Relaxed structures: amorphous SiO2/HfO2 with an oxide layer of 75% Mo and 25% Sm

Each slab has the added oxide between SiO2 below and HfO2 above. Learned potentials melted, quenched and relaxed it. DFT then relaxed only its middle, for up to 12 steps.

A slab (Hf24Mo6O117Si24Sm2), relaxed in r2SCAN:
173
Lattice="10.5 0 0 0 10.5 0 0 0 31" pbc="T T F"
O 0.493 5.216 5.431
O 2.573 7.153 5.619
O 10.473 7.84 5.874
O 10.097 2.412 6.034
Si 1.056 6.641 6.057
O 5.292 7.533 6.139
O 3.752 9.564 6.171
O 7.954 8.522 6.284
Si 0.107 3.94 6.423
O 7.368 5.939 6.499
Si 3.743 7.962 6.471
O 5.491 1.182 6.637
Si 6.806 7.455 6.754
Si 9.496 8.738 6.826
O 10.063 10.273 6.761
O 2.925 1.389 6.91
Si 4.159 0.345 7.063
Si 9.605 1.288 7.143
O 1.523 3.655 7.127
O 8.011 1.134 7.171
O 6.892 3.44 7.291
O 9.396 4.462 7.361
Si 7.82 4.749 7.524
Si 6.64 1.864 7.568
O 1.114 6.364 7.649
Si 2.595 2.684 7.801
O 3.295 7.754 8.036
O 3.906 3.559 8.12
O 6.683 7.696 8.366
O 9.544 8.254 8.387
O 10.08 1.79 8.637
O 5.128 5.672 8.588
O 4.412 10.347 8.6
Si 2.109 6.927 8.781
O 7.615 5.301 9.043
O 6.284 1.548 9.134
O 2.072 2.208 9.237
Si 4.027 4.717 9.241
Si 6.416 6.373 9.251
O 2.707 5.607 9.548
O 1.268 7.925 9.705
Si 0.65 1.759 9.846
Si 10.144 7.862 9.839
Si 5.237 0.488 9.863
O 0.85 0.281 10.408
O 4.812 4.014 10.45
O 9.856 6.423 10.585
O 6.07 6.98 10.704
O 5.732 9.675 10.704
O 4.448 1.43 10.956
O 9.714 8.916 10.985
O 0.15 2.649 11.087
O 3.633 8.073 11.263
Si 5.274 8.245 11.367
Si 4.433 2.924 11.574
Si 0.235 9.984 11.663
Si 10.432 6.178 12.105
O 3.076 3.617 12.233
O 1.418 6.779 12.234
Si 2.436 8.031 12.399
O 1.506 9.342 12.407
Si 0.017 3.077 12.634
O 0.027 4.67 12.578
O 9.899 0.333 12.72
O 5.618 8.094 12.942
O 5.283 3.222 12.954
O 9.377 6.844 13.193
O 9.121 2.65 13.365
Si 4.035 4.188 13.489
O 4.491 5.726 13.489
O 1.183 2.484 13.647
O 6.952 1.076 13.819
O 3.159 7.929 13.833
Mo 8.607 0.961 14.027
Si 4.645 7.283 13.992
O 8.283 9.368 14.059
Mo 9.082 7.944 14.647
O 3.306 3.83 14.878
O 0.105 8.401 15.226
Mo 1.711 2.76 15.425
O 8.526 4.535 15.483
O 5.208 7.412 15.45
O 9.001 0.884 15.729
O 0.633 3.991 15.845
O 4.756 0.498 16.183
O 1.056 1.345 16.207
O 8.296 7.49 16.209
O 5.272 4.828 16.929
O 2.933 2.774 17.016
Mo 9.249 4.56 17.002
O 10.365 6.01 17.135
Sm 6.238 6.988 17.248
O 2.655 5.755 17.409
Mo 3.686 4.364 17.486
O 0.886 9.456 17.533
O 9.503 2.864 17.61
Mo 5.512 0.476 17.687
Hf 10.189 0.703 17.836
O 6.534 1.987 17.785
Hf 10.137 7.944 17.771
O 6.309 9.332 17.798
O 7.912 5.329 18.006
O 8.94 9.648 18.124
O 4.167 0.481 18.913
O 3.772 4.293 19.28
O 1.013 0.727 19.36
O 8.919 7.441 19.414
O 0.978 7.524 19.385
O 3.744 7.488 19.377
Sm 2.447 9.435 19.352
O 1.045 4.521 19.466
O 6.454 7.42 19.612
O 9.08 1.217 19.737
Hf 7.427 2.41 19.664
O 6.308 4.168 19.683
O 6.558 0.494 19.791
Hf 2.406 5.942 19.81
Hf 7.606 9.201 19.765
Hf 7.74 5.689 20.133
O 8.78 3.842 20.221
Hf 10.481 0.594 21.091
Hf 0.029 4.231 21.089
Hf 4.974 7.601 21.084
Hf 10.304 7.669 21.126
O 9.158 9.393 21.072
Hf 5.024 0.612 21.153
O 3.989 2.289 21.173
Hf 4.946 4.032 21.16
O 3.95 9.42 21.171
O 3.855 5.798 21.303
O 6.542 2.362 21.549
O 9.232 5.961 21.451
O 1.163 9.382 21.48
O 0.769 2.397 21.608
O 6.401 5.865 21.637
O 1.254 6.014 21.566
O 6.466 9.196 21.555
O 0.017 0.623 23.237
O 5.266 0.626 23.241
O 0.018 4.124 23.233
O 5.266 4.13 23.243
O 0.015 7.623 23.234
O 5.266 7.626 23.244
O 2.546 0.622 23.441
O 7.796 0.622 23.427
O 2.548 4.121 23.437
O 7.797 4.122 23.428
O 2.547 7.624 23.439
O 7.793 7.62 23.435
Hf 1.434 2.372 23.722
Hf 6.681 2.372 23.718
Hf 1.434 5.872 23.719
Hf 6.679 5.87 23.726
Hf 1.433 9.371 23.722
Hf 6.681 9.372 23.721
Hf 4.021 0.622 24.829
Hf 9.267 0.62 24.819
Hf 4.019 4.122 24.83
Hf 9.269 4.12 24.818
Hf 4.019 7.622 24.831
Hf 9.27 7.619 24.82
O 0.065 2.375 25.193
O 5.316 2.375 25.195
O 8.123 2.37 25.242
O 0.065 5.87 25.19
O 2.873 5.873 25.25
O 5.316 5.873 25.205
O 8.124 5.868 25.248
O 0.066 9.368 25.193
O 5.318 9.375 25.199
O 8.125 9.373 25.243
O 2.874 2.372 25.254
O 2.875 9.373 25.253

A slab (Hf24Mo6O117Si24Sm2), relaxed in r2SCAN:
173
Lattice="10.5 0 0 0 10.5 0 0 0 30" pbc="T T F"
O 1.396 0.926 5.032
O 4.021 1.155 5.073
O 2.792 8.955 5.079
O 6.609 2.054 5.227
O 0.823 3.657 5.337
Si 2.76 0.124 5.492
O 9.337 1.757 5.479
O 4.261 6.503 5.529
O 4.731 3.863 5.602
Si 0.438 2.083 5.722
Si 5.057 2.26 5.76
O 1.676 6.366 5.926
Si 2.963 7.455 5.909
O 9.622 5.495 6.138
Si 7.914 2.068 6.232
Si 0.707 5.04 6.276
Si 5.08 5.308 6.327
O 6.716 5.609 6.34
O 8.079 3.522 6.936
Si 8.201 5.135 6.909
O 2.84 0.066 7.111
O 0.707 1.94 7.304
O 7.493 1.018 7.423
O 5.08 1.998 7.373
O 3.342 8.028 7.386
O 10.344 7.663 7.738
O 5.368 9.921 7.686
O 1.086 4.467 7.788
O 4.499 5.243 7.856
Si 3.788 9.513 7.88
Si 6.01 0.874 8.102
O 8.447 5.785 8.366
Si 0.792 3.009 8.507
Si 9.573 6.907 8.851
O 9.864 3.156 9.3
Si 4.365 5.572 9.434
O 3.537 9.596 9.487
O 1.789 2.35 9.611
O 6.084 1.02 9.695
O 0.064 6.093 9.915
O 4.069 7.097 9.87
O 8.78 7.923 9.917
O 3.142 4.709 10.08
O 5.709 5.186 10.335
Si 3.872 8.496 10.612
Si 9.446 3.006 10.845
Si 6.49 1.803 11.012
O 7.954 2.414 10.997
Si 1.564 1.939 11.166
O 5.305 8.838 11.341
O 5.397 2.878 11.449
Si 9.242 8.276 11.402
O 10.477 1.956 11.529
Si 10.458 5.736 11.465
O 0.031 9.276 11.483
O 2.065 0.474 11.578
O 9.564 4.389 11.668
Si 2.733 4.583 11.654
O 2.665 8.496 11.717
Si 5.523 4.473 11.778
O 2.357 3.052 12.027
O 1.473 5.513 12.03
O 7.931 8.967 12.097
Si 1.494 9.56 12.101
O 6.391 0.648 12.211
O 9.691 6.949 12.242
Si 6.435 9.45 12.277
O 4.116 4.944 12.462
O 6.732 4.64 12.868
O 1.299 9.624 13.746
O 3.77 0.856 13.815
O 5.959 9.495 13.834
Mo 5.394 0.812 14.164
O 5.93 2.597 14.242
Si 6.825 3.978 14.35
O 0.575 5.78 14.725
O 8.318 3.239 14.765
O 9.153 9.353 14.797
Mo 0.169 9.952 15.196
O 10.345 1.213 15.488
O 6.517 4.993 15.509
O 5.533 0.487 15.893
Mo 9.022 2.522 16.291
O 2.484 4.668 16.328
Mo 0.406 5.347 16.33
O 2.601 0.479 16.418
O 4.03 7.026 16.37
O 0.121 3.457 16.658
O 9.271 5.852 16.692
O 0.637 9.116 16.663
O 8.152 1.003 16.798
Hf 6.75 10.12 17.346
Mo 3.321 5.847 17.364
Sm 7.059 6.012 17.368
O 7.548 8.398 17.427
O 8.183 3.498 17.535
O 1.34 6.47 17.526
O 4.425 2.117 17.798
Mo 3.441 0.645 17.862
O 4.829 4.954 17.884
O 4.744 9.698 17.897
Sm 0.951 8.341 18.934
O 2.206 1.527 19.014
O 3.259 7.017 19.062
O 9.531 7.126 19.247
O 9.898 2.003 19.393
O 6.528 2.24 19.434
Hf 4.914 3.471 19.431
O 2.806 4.312 19.383
O 6.723 4.768 19.4
O 6.296 7.403 19.421
O 2.88 9.743 19.358
O 9.712 9.765 19.384
O 6.719 10.097 19.366
O 10.004 4.507 19.485
Hf 4.582 8.47 19.75
Hf 1.066 3.189 19.8
Hf 8.28 3.26 19.784
Hf 8.148 8.495 19.76
O 4.435 1.76 20.684
O 1.201 6.948 20.803
Hf 9.879 0.563 20.925
Hf 2.857 5.809 20.894
Hf 9.895 5.947 20.911
Hf 2.719 0.573 20.977
Hf 6.378 0.808 20.953
Hf 6.394 5.994 21.012
O 8.167 1.791 21.239
O 4.755 4.484 21.249
O 4.539 7.036 21.236
O 1.149 1.849 21.29
O 8.109 7.079 21.281
O 4.695 9.772 21.328
O 1.187 4.492 21.423
O 8.194 4.522 21.419
O 1.111 9.794 21.382
O 8.121 9.765 21.43
O 2.907 0.406 23.058
O 6.396 0.407 23.059
O 9.897 0.406 23.056
O 2.905 5.655 23.057
O 6.399 5.657 23.057
O 9.901 5.657 23.056
O 2.903 3.125 23.247
O 6.405 3.127 23.249
O 9.901 3.126 23.245
O 2.9 8.377 23.256
O 6.395 8.376 23.258
O 9.897 8.378 23.259
Hf 1.153 4.24 23.534
Hf 4.653 4.243 23.534
Hf 8.152 4.241 23.535
Hf 1.149 9.488 23.54
Hf 4.648 9.493 23.546
Hf 8.145 9.49 23.543
Hf 2.901 1.654 24.641
Hf 6.401 1.655 24.643
Hf 9.899 1.654 24.639
Hf 2.899 6.901 24.645
Hf 6.395 6.901 24.646
Hf 9.898 6.9 24.645
O 1.149 0.354 25.012
O 4.649 0.358 25.022
O 8.146 0.355 25.015
O 1.149 5.601 25.012
O 4.65 5.603 25.016
O 8.149 5.603 25.014
O 1.15 2.796 25.059
O 4.652 2.801 25.06
O 8.153 2.799 25.065
O 1.149 8.044 25.068
O 4.646 8.048 25.074
O 8.145 8.045 25.07

A slab (Hf24Mo6O117Si24Sm2), relaxed in r2SCAN:
173
Lattice="10.5 0 0 0 10.5 0 0 0 30" pbc="T T F"
O 1.267 0.123 5.012
O 0.49 7.967 5.116
O 6.557 0.323 5.206
O 2.345 2.781 5.184
O 3.813 0.568 5.324
O 9.202 10.196 5.253
O 9.549 5.747 5.505
Si 2.338 1.19 5.641
O 5.148 8.707 5.613
Si 0.176 9.542 5.584
O 1.743 5.409 5.669
O 7.135 4.186 5.83
O 4.388 4.452 5.897
Si 0.481 6.482 5.902
O 7.004 6.656 5.926
Si 5.132 10.328 5.869
Si 2.765 4.144 6.039
Si 7.849 10.387 6.137
Si 8.097 5.47 6.205
Si 6.256 7.944 6.544
Si 5.749 4.013 6.72
O 7.51 8.94 6.808
O 1.971 1.234 7.225
O 0.181 9.492 7.198
O 5.652 2.505 7.274
O 7.8 0.941 7.399
O 5.297 0.058 7.495
O 0.517 6.892 7.476
O 2.685 3.723 7.609
O 8.501 5.274 7.781
O 5.387 7.601 7.875
Si 6.307 1.23 8.046
O 5.978 4.854 8.111
Si 0.326 8.301 8.266
Si 2.272 2.344 8.355
Si 7.346 5.223 8.904
O 0.895 2.474 9.195
O 1.637 8.625 9.215
O 9.591 8.161 9.293
O 3.445 1.942 9.37
Si 5.767 7.511 9.426
O 7.168 6.688 9.555
O 6.348 1.393 9.659
O 6.056 8.977 10.041
O 7.645 4.198 10.09
O 4.743 6.744 10.434
Si 0.603 2.777 10.749
Si 1.777 9.133 10.755
O 2.598 0.005 10.877
Si 3.161 1.509 10.906
O 0.16 4.303 10.891
Si 9.63 8.182 10.922
Si 6.112 1.454 11.28
O 0.266 9.288 11.339
O 10.033 1.721 11.363
O 9.988 6.741 11.54
O 8.28 8.767 11.491
Si 6.721 9.061 11.53
O 2.043 2.525 11.553
O 4.549 1.688 11.667
Si 7.315 4.192 11.686
O 2.479 8.034 11.691
O 6.501 0.072 12.013
O 6.941 2.647 11.985
Si 5.228 6.53 11.993
O 6.066 5.154 12.074
Si 10.112 5.225 12.117
O 6.067 7.867 12.414
O 8.617 4.679 12.481
O 3.979 6.487 13.025
Mo 10.128 1.08 13.173
Si 2.901 7.694 13.206
O 0.644 5.072 13.333
O 1.29 0.663 13.593
O 8.957 10.469 13.688
O 3.605 8.997 13.886
O 10.041 2.569 14.088
O 1.694 7.293 14.198
Sm 1.84 2.849 14.626
O 3.648 4.327 14.685
O 9.259 6.29 14.775
Mo 0.47 6.176 15.109
O 3.509 1.204 15.201
O 6.128 5.925 15.256
Mo 3.296 9.973 15.466
O 0.952 4.672 15.834
Mo 4.638 5.21 15.845
O 1.743 9.686 16.032
O 9.975 0.852 16.37
O 8.347 9.072 16.38
Sm 7.897 6.814 16.65
O 3.75 6.511 16.663
O 0.358 7.121 16.681
O 4.38 9.309 16.721
O 1.662 2.364 16.865
O 7.251 1.254 17
O 5.185 3.98 17.008
Mo 8.685 0.101 17.165
O 8.072 4.631 17.517
Hf 6.827 3.016 17.829
O 6.359 7.571 18.207
Hf 4.318 7.862 18.328
Mo 1.731 1.965 18.552
O 8.988 6.994 18.741
Hf 0.568 7.189 18.74
O 1.897 0.263 18.833
O 2.368 8.08 18.841
O 9.296 10.258 18.823
O 3.185 2.685 19.215
O 8.27 2.759 19.221
O 0.485 5.364 19.295
O 5.745 2.6 19.424
Hf 9.08 4.688 19.363
O 4.329 6.133 19.374
O 0.388 2.662 19.593
O 4.339 9.396 19.756
Hf 7.353 7.343 20.027
O 7.403 5.373 20.155
O 0.414 8.514 20.304
O 7.232 9.514 20.271
Hf 2.279 9.366 20.635
Hf 9.322 9.671 20.833
Hf 4.248 2.502 20.978
Hf 7.183 2.666 20.987
O 0.553 0.357 21.238
Hf 4.64 5.794 21.215
O 5.785 7.529 21.321
Hf 5.575 9.646 21.322
O 5.841 1.148 21.434
O 9.051 3.778 21.405
O 3.252 0.71 21.522
Hf 0.044 2.207 21.545
O 5.679 3.985 21.5
O 8.663 7.879 21.541
O 8.684 1.099 21.558
O 3.228 4.209 21.57
O 3.153 7.807 21.595
O 1.754 2.502 23.2
O 7 2.508 23.205
O 1.745 6.006 23.203
O 6.997 6.002 23.19
O 1.747 9.496 23.205
O 7 9.497 23.198
O 4.278 2.5 23.399
O 9.527 2.504 23.393
O 4.271 6.002 23.392
O 9.525 6.004 23.402
O 4.275 9.5 23.393
O 9.526 9.505 23.406
Hf 3.163 0.75 23.684
Hf 8.414 0.754 23.689
Hf 3.161 4.251 23.683
Hf 8.411 4.254 23.683
Hf 3.157 7.751 23.687
Hf 8.413 7.753 23.684
Hf 0.497 2.504 24.782
Hf 5.746 2.501 24.788
Hf 0.496 6.003 24.791
Hf 5.748 6.001 24.775
Hf 0.498 9.502 24.792
Hf 5.746 9.498 24.781
O 4.6 0.749 25.212
O 1.791 0.753 25.155
O 7.039 0.751 25.156
O 9.851 0.76 25.217
O 1.79 4.255 25.155
O 4.599 4.253 25.209
O 7.04 4.258 25.156
O 9.849 4.252 25.212
O 7.039 7.748 25.151
O 1.79 7.754 25.165
O 4.599 7.751 25.208
O 9.848 7.754 25.217

A slab (Hf24Mo6O117Si24Sm2), relaxed in r2SCAN:
173
Lattice="10.5 0 0 0 10.5 0 0 0 31" pbc="T T F"
O 7.506 3.908 5.356
O 5.923 6.235 5.546
O 10.264 2.8 5.633
Si 8.931 3.667 6.142
Si 6.281 4.722 6.117
O 4.933 3.802 6.189
O 3.517 6.931 6.175
O 5.306 8.948 6.188
O 1.143 0.468 6.264
O 2.437 2.69 6.27
Si 5.055 7.336 6.411
O 4.754 1.205 6.481
Si 0.943 2.064 6.549
O 9.44 5.187 6.452
O 1.452 8.335 6.67
Si 3.985 2.627 6.818
O 1.377 5.684 6.995
Si 4.836 10.209 7.146
Si 2.263 7.018 7.178
Si 1.723 9.815 7.249
O 8.547 2.899 7.525
O 6.855 5.044 7.607
O 3.308 9.922 7.574
Si 10.419 5.594 7.673
O 5.298 7.05 7.999
O 0.447 2.175 8.119
O 3.798 2.827 8.423
O 10.167 6.987 8.45
O 5.816 10.239 8.452
Si 6.586 6.3 8.591
Si 9.658 3 8.704
O 7.691 7.498 8.656
O 1.031 9.946 8.67
O 2.628 7.058 8.758
O 10.247 4.505 8.856
Si 9.051 7.506 9.518
Si 4.015 2.329 9.943
Si 6.023 0.103 9.998
O 6.351 5.686 10.045
O 9.543 8.943 10.014
Si 0.556 9.495 10.12
O 5.431 1.602 10.195
O 8.987 2.83 10.178
O 2.938 1.196 10.441
Si 2.5 7.079 10.389
O 7.503 0.211 10.653
O 1.473 8.299 10.738
O 5.371 9.338 10.739
O 3.857 3.718 10.752
O 8.685 6.63 10.844
O 0.509 0.355 11.001
O 1.332 3.054 10.956
O 1.998 5.641 11.009
O 3.88 7.318 11.189
Si 1.603 1.484 11.341
Si 7.237 6.041 11.354
Si 2.449 4.151 11.457
Si 8.737 3.359 11.723
Si 5.055 8.207 11.837
O 7.601 4.588 12.016
O 6.337 7.185 12.136
Si 7.788 0.489 12.226
O 8.16 2.029 12.456
O 9.957 3.873 12.609
O 8.922 9.924 12.735
O 1.793 1.431 12.957
O 2.798 3.818 13.034
O 4.308 1.411 13.105
O 4.578 9.081 13.128
O 6.574 0.16 13.216
Si 3.013 2.292 13.633
Si 5.036 0.056 13.68
O 8.876 7.003 13.773
O 0.63 8.684 13.877
Mo 9.458 8.669 13.988
Sm 9.509 4.849 14.471
O 0.729 6.203 14.991
O 3.087 7.622 14.967
O 3.112 2.34 15.23
O 4.9 0.121 15.288
O 8.612 2.618 15.604
O 9.029 9.161 15.651
O 0.633 3.46 15.841
Mo 2.048 6.808 15.98
O 0.236 0.587 16.166
O 2.879 5.2 16.323
Mo 10.017 2.175 16.51
Hf 4.191 1.352 16.637
O 8.949 5.226 16.794
O 5.738 6.038 16.887
O 1.038 8.15 17.053
O 5.526 2.787 17.341
Hf 9.915 9.519 17.514
Hf 1.93 3.941 17.613
O 2.512 2.019 17.774
O 3.341 7.322 17.771
O 8.879 7.71 17.867
O 8.93 0.757 17.957
O 0.907 5.734 17.963
O 4.407 0.181 18.18
O 10.494 2.886 18.168
Mo 9.586 6.107 18.152
Mo 4.809 6.306 18.257
O 1.104 10.015 18.741
O 3.819 4.697 18.806
Mo 5.946 3.234 19.027
Hf 1.856 8.067 19.032
O 5.721 7.343 19.315
Hf 1.26 1.455 19.392
O 7.506 2.548 19.426
O 6.259 4.949 19.469
O 8.958 5.232 19.529
O 1.681 3.613 19.743
O 9.319 9.437 19.667
Hf 8.418 0.66 19.934
O 0.17 7.314 19.886
O 3.316 9.033 20.046
Hf 4.321 0.312 20.11
O 4.888 2.452 20.172
O 6.463 10.453 20.167
O 2.783 6.633 20.5
O 10.039 1.684 20.565
O 2.64 1.176 20.661
Hf 2.974 4.707 20.902
Sm 9.995 3.902 21.145
Hf 6.544 5.907 21.416
O 7.894 7.5 21.353
Hf 9.837 8.407 21.351
Hf 6.563 9.051 21.612
O 5.226 7.494 21.826
O 4.787 4.855 21.867
Hf 3.265 8.134 21.859
O 1.264 8.83 21.887
O 8.391 10 21.94
O 1.337 4.787 22.006
O 8.081 4.775 21.989
O 4.663 9.896 22.006
O 3.037 1.074 23.625
O 6.538 1.078 23.625
O 10.038 1.073 23.626
O 3.036 6.321 23.609
O 6.534 6.325 23.608
O 10.04 6.322 23.612
O 3.037 3.792 23.809
O 6.539 3.796 23.812
O 10.041 3.792 23.807
O 3.036 9.047 23.816
O 10.036 9.046 23.816
O 6.538 9.05 23.819
Hf 1.289 4.908 24.091
Hf 4.787 4.908 24.09
Hf 8.29 4.908 24.088
Hf 1.287 10.161 24.108
Hf 4.787 10.16 24.107
Hf 8.288 10.162 24.109
Hf 3.038 2.324 25.207
Hf 6.539 2.326 25.207
Hf 10.04 2.326 25.206
Hf 3.036 7.567 25.198
Hf 6.536 7.568 25.198
Hf 10.037 7.57 25.199
O 1.29 1.027 25.584
O 4.788 1.026 25.582
O 8.288 1.028 25.584
O 1.287 3.47 25.625
O 4.787 3.469 25.623
O 8.291 3.471 25.622
O 1.29 6.272 25.568
O 4.785 6.271 25.566
O 8.285 6.274 25.562
O 1.285 8.714 25.629
O 4.785 8.712 25.627
O 8.288 8.714 25.631

A slab (Hf24Mo6O117Si24Sm2), relaxed in r2SCAN:
173
Lattice="10.5 0 0 0 10.5 0 0 0 30" pbc="T T F"
O 0.204 5.249 5.023
O 2.096 7.242 5.156
O 9.776 2.42 5.277
O 7.091 1.838 5.423
O 10 7.893 5.378
O 7.37 8.236 5.361
O 4.869 7.239 5.492
O 8.949 10.359 5.487
Si 0.604 6.722 5.643
Si 8.625 1.405 5.909
Si 10.411 3.842 5.86
O 4.255 3.054 6.028
Si 3.409 7.758 6.001
Si 8.78 8.806 5.96
O 3.461 9.398 6.025
Si 6.324 7.329 6.214
Si 5.748 2.313 6.311
O 1.421 3.504 6.442
O 7.015 5.874 6.403
O 5.224 0.851 6.832
O 9.135 4.276 6.772
Si 2.862 2.906 6.949
O 2.651 1.291 7.019
Si 3.783 0.12 7.056
O 6.499 3.457 7.183
Si 7.624 4.631 7.227
O 0.657 6.54 7.261
O 3.221 7.095 7.479
O 8.755 1.414 7.553
O 8.639 8.682 7.608
O 6.136 8.044 7.677
Si 1.826 6.92 8.302
O 3.176 3.6 8.408
O 3.758 9.966 8.517
Si 7.291 8.768 8.567
O 7.843 4.937 8.79
O 7.026 10.352 8.815
Si 8.11 1.07 8.985
O 1.799 8.303 9.193
O 1.881 5.72 9.34
O 7.372 2.379 9.551
Si 2.614 4.352 9.731
Si 3.119 9.122 9.733
O 7.619 7.978 9.927
O 9.315 0.715 9.998
Si 7.786 3.873 10.031
O 4.012 4.682 10.431
O 4.244 8.131 10.382
O 9.279 3.841 10.648
O 1.482 3.613 10.66
O 2.751 10.127 10.933
O 6.615 4.24 11.077
Si 0.134 4.04 11.511
Si 5.171 4.774 11.528
Si 7.819 8.293 11.509
Si 9.523 0.39 11.573
Si 4.992 7.839 11.791
O 8.937 9.405 11.761
O 0.594 0.562 11.906
O 0.25 5.617 11.916
O 5.42 6.308 11.896
O 6.333 8.729 12.008
Si 2.162 0.426 12.195
O 8.359 6.978 12.292
O 3.071 1.774 12.372
O 8.719 1.354 12.579
O 4.55 3.98 12.78
O 10.491 3.207 12.884
O 4.003 8.098 13.047
Mo 9.899 6.596 13.303
Si 3.663 2.824 13.448
O 2.372 10.145 13.616
Si 9.388 2.307 13.732
O 0.073 8.095 13.651
O 1.42 5.899 14.269
O 2.45 3.353 14.369
O 8.296 3.14 14.511
Mo 3.661 9.166 14.525
O 4.745 2.261 14.557
O 10.302 1.327 14.745
O 9.223 5.861 14.715
O 4.827 10.285 14.961
O 8.064 8.173 15.308
Mo 1.671 4.705 15.479
O 5.284 7.721 15.499
O 0.119 4.043 15.727
O 2.803 8.511 15.909
O 3.926 4.645 16.078
Mo 4.749 3.01 16.238
Mo 6.852 7.893 16.435
Sm 8.415 4.2 16.453
Mo 10.463 1.115 16.604
O 6.373 2.888 16.941
O 8.956 1.927 16.982
O 1.725 5.777 16.969
O 6.868 6.059 16.992
O 0.432 9.933 16.99
O 1.255 2.223 17.067
Sm 3.806 6.805 17.064
O 3.781 2.028 17.165
O 6.556 9.49 17.154
O 2.491 7.721 18.72
O 7.749 4.21 18.808
O 10.426 4.298 18.805
O 5.122 7.53 18.751
O 7.659 7.783 18.774
O 10.42 0.855 18.904
O 2.459 4.22 18.941
O 5.192 4.327 18.863
O 10.485 7.679 18.923
O 2.39 0.678 18.959
O 5.228 0.765 19.013
O 7.682 0.782 18.977
Hf 1.212 9.477 19.1
Hf 1.361 2.487 19.229
Hf 6.53 2.479 19.241
Hf 1.241 5.949 19.184
Hf 6.575 5.946 19.197
Hf 6.567 9.614 19.232
Hf 3.819 0.675 20.421
Hf 9.12 0.782 20.434
Hf 3.885 4.246 20.425
Hf 9.17 4.242 20.4
Hf 3.866 7.723 20.422
Hf 9.124 7.753 20.385
O 2.74 6.023 20.62
O 8.032 5.999 20.604
O 2.715 9.395 20.604
O 2.802 2.463 20.684
O 8.009 2.542 20.679
O 8.033 9.483 20.663
O 5.266 9.396 20.83
O 0.045 9.522 20.793
O 0.061 2.546 20.854
O 5.316 2.574 20.866
O 0.044 5.952 20.866
O 5.308 6.003 20.866
O 4.153 0.742 22.536
O 9.404 0.743 22.535
O 4.153 4.242 22.538
O 9.403 4.241 22.533
O 4.153 7.741 22.534
O 9.402 7.747 22.534
O 1.432 0.746 22.73
O 6.682 0.739 22.735
O 1.432 4.245 22.732
O 6.68 4.239 22.732
O 1.431 7.747 22.727
O 6.681 7.743 22.733
Hf 0.318 2.495 23.018
Hf 5.566 2.489 23.021
Hf 0.317 5.997 23.015
Hf 5.567 5.991 23.02
Hf 0.314 9.496 23.016
Hf 5.566 9.492 23.021
Hf 2.901 0.743 24.121
Hf 8.154 0.741 24.123
Hf 2.903 4.244 24.123
Hf 8.154 4.24 24.119
Hf 2.901 7.745 24.118
Hf 8.153 7.744 24.121
O 1.756 2.496 24.547
O 4.198 2.492 24.495
O 7.007 2.492 24.548
O 9.449 2.495 24.491
O 1.757 5.997 24.542
O 4.199 5.996 24.494
O 7.009 5.991 24.543
O 9.45 5.996 24.488
O 1.75 9.496 24.546
O 4.192 9.492 24.489
O 9.445 9.496 24.491
O 7.002 9.492 24.554
